Relaxed crystal structures

NaScO2 (C2/c), relaxed in r2SCAN:
{"group": "C2/c", "cell": {"a": 9.218, "b": 12.419, "c": 5.693, "beta": 146.17}, "sites": [["Sc", "4e", 0, 0.0574, 0.25], ["Sc", "4e", 0, 0.3162, 0.25], ["Na", "4e", 0, 0.5699, 0.25], ["Na", "4e", 0, 0.8059, 0.25], ["O", "8f", 0.2303, 0.0621, 0.2507], ["O", "8f", 0.2584, 0.3134, 0.3089]]}

NaScO2 (I41/amd), relaxed in r2SCAN:
{"group": "I4_1/amd", "origin": 1, "cell": {"a": 4.392, "c": 9.343}, "sites": [["Sc", "4a", 0, 0, 0], ["Na", "4b", 0, 0, 0.5], ["O", "8e", 0, 0, 0.2234]]}
